Relaxed structures: Cs4SeS4

Biaxial strain was applied to Cs4SeS4 in the (111) plane. Positive strain is tensile. Indices refer to the conventional cell of the ordered crystal (P-43m). The atoms and the rest of the lattice relaxed, so that the only stress is the imposed one.

Cs4SeS4 (P-43m), relaxed in PBEsol+D3(BJ) (SIESTA):
{"group": "P-43m", "cell": {"a": 6.795}, "sites": [["Cs", "4e", 0.2102, 0.2102, 0.7898], ["S", "4e", 0.292, 0.292, 0.292], ["Se", "1b", 0.5, 0.5, 0.5]]}

Cs4SeS4 (P-43m), +1.5% biaxial strain in the (111) plane, relaxed in PBEsol (VASP):
{"group": "R3m", "cell": {"a": 9.928, "c": 11.809}, "sites": [["Cs", "3a", 0, 0, 0.2095], ["Cs", "9b", 0.1906, 0.3812, 0.5958], ["S", "3a", 0, 0, 0.7044], ["S", "9b", 0.2012, 0.4025, 0.0994], ["Se", "3a", 0, 0, 0.5008]]}

Cs4SeS4 (P-43m), +1.5% biaxial strain in the (111) plane, relaxed in PBEsol+D3(BJ) (SIESTA):
{"group": "R3m", "cell": {"a": 9.753, "c": 11.573}, "sites": [["Cs", "3a", 0, 0, 0.2071], ["Cs", "9b", 0.1917, 0.3834, 0.5971], ["S", "3a", 0, 0, 0.7107], ["S", "9b", 0.1961, 0.3922, 0.0969], ["Se", "3a", 0, 0, 0.5001]]}

Cs4SeS4 (P-43m), +3% biaxial strain in the (111) plane, relaxed in PBEsol (VASP):
{"group": "R3m", "cell": {"a": 10.075, "c": 11.646}, "sites": [["Cs", "3a", 0, 0, 0.207], ["Cs", "9b", 0.1889, 0.3778, 0.5955], ["S", "3a", 0, 0, 0.7092], ["S", "9b", 0.2035, 0.4069, 0.0985], ["Se", "3a", 0, 0, 0.5018]]}

Cs4SeS4 (P-43m), +3% biaxial strain in the (111) plane, relaxed in PBEsol+D3(BJ) (SIESTA):
{"group": "R3m", "cell": {"a": 9.897, "c": 11.376}, "sites": [["Cs", "3a", 0, 0, 0.2037], ["Cs", "9b", 0.1899, 0.3798, 0.5977], ["S", "3a", 0, 0, 0.7146], ["S", "9b", 0.1977, 0.3955, 0.096], ["Se", "3a", 0, 0, 0.5004]]}

Cs4SeS4 (P-43m), +4.5% biaxial strain in the (111) plane, relaxed in PBEsol (VASP):
{"group": "R3m", "cell": {"a": 10.221, "c": 11.487}, "sites": [["Cs", "3a", 0, 0, 0.2038], ["Cs", "9b", 0.187, 0.3741, 0.5954], ["S", "3a", 0, 0, 0.7158], ["S", "9b", 0.2062, 0.4125, 0.0971], ["Se", "3a", 0, 0, 0.5031]]}

Cs4SeS4 (P-43m), +4.5% biaxial strain in the (111) plane, relaxed in PBEsol+D3(BJ) (SIESTA):
{"group": "R3m", "cell": {"a": 10.042, "c": 11.171}, "sites": [["Cs", "3a", 0, 0, 0.1998], ["Cs", "9b", 0.1879, 0.3759, 0.5985], ["S", "3a", 0, 0, 0.7197], ["S", "9b", 0.1997, 0.3995, 0.0947], ["Se", "3a", 0, 0, 0.501]]}

Cs4SeS4 (P-43m), +4.5% biaxial strain in the (111) plane, other dimensions held, relaxed in PBEsol (VASP):
{"group": "R3m", "cell": {"a": 10.221, "c": 11.979}, "sites": [["Cs", "3a", 0, 0, 0.2126], ["Cs", "9b", 0.1873, 0.3746, 0.5923], ["S", "3a", 0, 0, 0.7085], ["S", "9b", 0.2064, 0.4128, 0.0996], ["Se", "3a", 0, 0, 0.5032]]}

Cs4SeS4 (P-43m), +4.5% biaxial strain in the (111) plane, other dimensions held, relaxed in PBEsol+D3(BJ) (SIESTA):
{"group": "R3m", "cell": {"a": 10.042, "c": 11.769}, "sites": [["Cs", "3a", 0, 0, 0.2094], ["Cs", "9b", 0.1887, 0.3774, 0.5954], ["S", "3a", 0, 0, 0.711], ["S", "9b", 0.1997, 0.3995, 0.0974], ["Se", "3a", 0, 0, 0.5012]]}
